Relaxed structures: R-3 Te4O9(0001) on P-3m1 HfS2(0001)

1 cell of Te4O9(0001) on 7 of HfS2(0001), with [11-20] along [5-4-10]; the film is strained by +3.3% and +3.3% in the plane and −2.3% along its normal. The learned potential PET-MAD placed the film on the substrate, for up to three pairs of terminations. DFT then relaxed up to 6 Å on each side of the interface, with the rest of the substrate held and the rest of the film rigid, and the same atoms of each slab alone.

The interface (28 Hf, 72 O, 56 S and 32 Te atoms), relaxed in r2SCAN+rVV10:
188
Lattice="-1.8149 9.4306 0 -7.2596 -6.287 0 0 0 53.76" pbc="T T F"
S -7.261 -2.104 6.729
S -3.632 -2.104 6.729
S -5.446 1.04 6.729
S -1.817 1.04 6.729
S -7.261 4.183 6.729
S -3.631 4.183 6.729
S -1.817 7.327 6.729
Hf -5.45 -3.157 8.165
Hf -7.265 -0.014 8.165
Hf -3.635 -0.014 8.165
Hf -5.45 3.13 8.165
Hf -1.82 3.13 8.165
Hf -3.635 6.273 8.165
Hf -1.82 9.417 8.165
S -7.263 -4.199 9.6
S -5.448 -1.055 9.6
S -1.818 -1.055 9.6
S -7.263 2.088 9.6
S -3.633 2.088 9.6
S -5.448 5.232 9.6
S -1.818 5.232 9.6
S -7.26 -2.096 12.611
S -3.63 -2.096 12.611
S -5.445 1.048 12.611
S -1.815 1.048 12.611
S -7.26 4.191 12.611
S -3.63 4.191 12.611
S -1.815 7.335 12.611
Hf -5.445 -3.143 14.047
Hf -7.26 0 14.047
Hf -3.63 0 14.047
Hf 0 0 14.047
Hf -5.445 3.143 14.047
Hf -1.815 3.144 14.047
Hf -3.63 6.287 14.047
S -7.26 -4.191 15.483
S -5.445 -1.048 15.483
S -1.815 -1.048 15.483
S -7.26 2.096 15.483
S -3.63 2.096 15.483
S -5.445 5.239 15.483
S -1.815 5.239 15.483
S -7.26 -2.096 18.496
S -3.63 -2.096 18.496
S -5.445 1.048 18.496
S -1.815 1.048 18.496
S -7.26 4.191 18.496
S -3.63 4.191 18.496
S -1.815 7.335 18.496
Hf -5.445 -3.143 19.932
Hf -7.26 0 19.932
Hf -3.63 0 19.932
Hf 0 0 19.932
Hf -5.445 3.143 19.932
Hf -1.815 3.144 19.932
Hf -3.63 6.287 19.932
S -7.26 -4.191 21.368
S -5.445 -1.048 21.368
S -1.815 -1.048 21.368
S -7.26 2.096 21.368
S -3.63 2.096 21.368
S -5.445 5.239 21.368
S -1.815 5.239 21.368
S -7.266 -2.088 24.36
S -3.627 -2.079 24.36
S -5.445 1.057 24.363
S -1.813 1.056 24.363
S -7.253 4.196 24.359
S -3.627 4.203 24.362
S -1.814 7.344 24.352
Hf -7.256 -6.277 25.786
Hf -5.443 -3.134 25.784
Hf -7.258 0.007 25.787
Hf -3.626 0.02 25.814
Hf -5.435 3.145 25.812
Hf -1.825 3.15 25.814
Hf -3.63 6.297 25.787
S -7.253 -4.18 27.228
S -5.443 -1.043 27.229
S -1.81 -1.043 27.243
S -7.263 2.106 27.243
S -3.628 2.106 27.229
S -5.447 5.251 27.228
S -1.81 5.254 27.244
O -4.939 1.201 30.047
O -2.2 1.446 30.048
O -3.78 3.695 30.047
Te -6.57 0.033 30.365
Te -0.374 0.618 30.367
Te -3.976 5.691 30.366
O -6.78 -3.957 30.521
O -5.513 -1.561 30.52
O -5.885 5.574 30.521
O -2.246 -1.641 30.846
O -7.588 2.786 30.846
O -1.084 5.197 30.844
Te -3.64 2.114 31.114
Te -5.454 -3.125 31.717
O -0.826 0.249 32.16
O -6.662 0.61 32.157
O -3.431 5.483 32.158
O -3.641 0.538 32.303
O -5.004 2.902 32.306
O -2.275 2.902 32.303
Te -2.514 -0.986 32.601
Te -6.887 2.689 32.602
Te -1.518 4.639 32.6
O -6.899 -2.488 32.792
O -4.18 -2.192 32.793
O -7.096 4.736 32.792
O -7.64 0.431 34.836
O -3.095 6.412 34.841
O -2.001 8.925 34.837
Te -5.777 -0.432 35.041
Te -0.364 1.541 35.043
Te -4.777 5.234 35.045
O -4.976 1.292 35.269
O -2.257 1.365 35.266
O -3.678 3.684 35.267
O -7.781 -2.665 35.521
O -3.894 -1.337 35.525
O -6.503 4.061 35.527
Te -1.825 7.354 35.903
Te -3.637 2.114 36.445
O -7.013 -4.912 36.824
O -6.222 -0.88 36.822
O -4.942 5.843 36.827
O -7.747 1.886 37.086
O -1.783 5.784 37.079
O -3.207 8.099 37.081
Te -7.945 -2.055 37.302
Te -3.286 -1.507 37.306
Te -6.95 3.612 37.306
O -3.463 0.539 37.503
O -5.084 2.752 37.51
O -2.366 3.053 37.509
O -6.725 -4.067 39.542
O -5.631 -1.554 39.538
O -5.825 5.67 39.537
Te -5.809 0.493 39.744
Te -1.147 1.043 39.746
Te -3.962 4.807 39.742
O -7.702 0.318 39.967
O -3.161 6.531 39.97
O -1.863 8.923 39.968
O -2.873 -0.131 40.228
O -5.966 2.574 40.222
O -2.079 3.903 40.226
Te -5.455 -3.124 40.604
Te -1.822 7.353 41.146
O -5.199 0.327 41.525
O -1.312 1.652 41.528
O -4.407 4.36 41.523
O -6.837 -2.379 41.782
O -4.117 -2.305 41.787
O -7.227 4.736 41.78
Te -3.32 -0.579 42.007
Te -6.13 3.184 42.003
Te -1.471 3.732 42.007
O -7.81 2.005 42.21
O -1.648 5.778 42.205
O -3.269 7.991 42.211
O -4.922 1.185 44.266
O -2.2 1.46 44.267
O -3.797 3.681 44.264
Te -6.585 -0.025 44.466
Te -0.32 0.627 44.464
Te -4.017 5.729 44.464
O -6.836 -3.907 44.755
O -5.44 -1.547 44.755
O -5.906 5.495 44.755
O -2.428 -1.621 44.903
O -7.475 2.931 44.901
O -1.012 5.024 44.901
Te -3.642 2.11 45.355
Te -5.455 -3.13 45.951
O -0.744 0.067 46.227
O -6.856 0.625 46.228
O -3.317 5.639 46.226
O -3.597 0.535 46.558
O -5.027 2.864 46.554
O -2.296 2.933 46.557
Te -2.529 -1.064 46.708
Te -6.946 2.735 46.708
Te -1.448 4.658 46.707
O -6.89 -2.443 47.025
O -4.141 -2.229 47.025
O -7.146 4.714 47.026

The strained slab of R-3 Te4O9(0001) alone (72 O and 32 Te atoms), relaxed in r2SCAN+rVV10:
104
Lattice="-1.8149 9.4306 0 -7.2596 -6.287 0 0 0 30.24" pbc="T T F"
O -4.937 1.201 6.641
O -2.2 1.449 6.641
O -3.782 3.696 6.641
Te -6.558 0.038 6.947
Te -0.382 0.627 6.948
Te -3.979 5.681 6.947
O -6.784 -3.952 7.096
O -5.506 -1.558 7.097
O -5.887 5.57 7.096
O -2.245 -1.647 7.428
O -7.595 2.789 7.427
O -1.079 5.204 7.427
Te -3.64 2.116 7.704
Te -5.454 -3.123 8.293
O -0.825 0.245 8.738
O -6.668 0.612 8.737
O -3.428 5.49 8.738
O -3.637 0.539 8.896
O -5.006 2.9 8.896
O -2.277 2.908 8.896
Te -2.512 -0.99 9.182
Te -6.893 2.693 9.181
Te -1.514 4.646 9.181
O -6.896 -2.484 9.371
O -4.181 -2.195 9.372
O -7.101 4.739 9.371
O -7.642 0.431 11.432
O -3.097 6.412 11.437
O -2.003 8.925 11.433
Te -5.78 -0.432 11.636
Te -0.366 1.541 11.639
Te -4.779 5.234 11.641
O -4.978 1.292 11.864
O -2.259 1.365 11.861
O -3.68 3.684 11.863
O -7.784 -2.665 12.117
O -3.896 -1.337 12.121
O -6.505 4.061 12.122
Te -1.827 7.354 12.499
Te -3.639 2.114 13.041
O -7.016 -4.912 13.419
O -6.224 -0.88 13.417
O -4.944 5.843 13.423
O -7.749 1.887 13.682
O -1.785 5.784 13.674
O -3.209 8.099 13.677
Te -7.947 -2.055 13.898
Te -3.288 -1.507 13.901
Te -6.952 3.612 13.902
O -3.465 0.539 14.099
O -5.086 2.752 14.105
O -2.368 3.053 14.105
O -6.727 -4.067 16.138
O -5.633 -1.554 16.134
O -5.827 5.67 16.133
Te -5.811 0.493 16.34
Te -1.149 1.043 16.342
Te -3.965 4.807 16.337
O -7.704 0.318 16.562
O -3.163 6.531 16.565
O -1.865 8.923 16.564
O -2.875 -0.131 16.823
O -5.969 2.574 16.818
O -2.081 3.903 16.822
Te -5.457 -3.124 17.2
Te -1.825 7.353 17.742
O -5.201 0.327 18.12
O -1.314 1.652 18.124
O -4.409 4.36 18.118
O -6.839 -2.379 18.378
O -4.119 -2.305 18.383
O -7.229 4.736 18.375
Te -3.323 -0.579 18.603
Te -6.132 3.184 18.599
Te -1.473 3.732 18.602
O -7.812 2.005 18.806
O -1.65 5.778 18.8
O -3.271 7.991 18.806
O -4.925 1.185 20.861
O -2.202 1.46 20.863
O -3.8 3.681 20.86
Te -6.588 -0.025 21.061
Te -0.322 0.627 21.06
Te -4.019 5.729 21.06
O -6.838 -3.907 21.351
O -5.442 -1.547 21.351
O -5.908 5.495 21.351
O -2.43 -1.621 21.498
O -7.478 2.931 21.496
O -1.014 5.024 21.496
Te -3.644 2.11 21.951
Te -5.457 -3.13 22.547
O -0.747 0.067 22.822
O -6.858 0.625 22.823
O -3.32 5.639 22.822
O -5.029 2.865 23.15
O -3.6 0.535 23.153
O -2.298 2.933 23.152
Te -2.531 -1.064 23.303
Te -6.948 2.735 23.303
Te -1.45 4.658 23.302
O -6.892 -2.443 23.621
O -4.143 -2.229 23.62
O -7.148 4.714 23.622
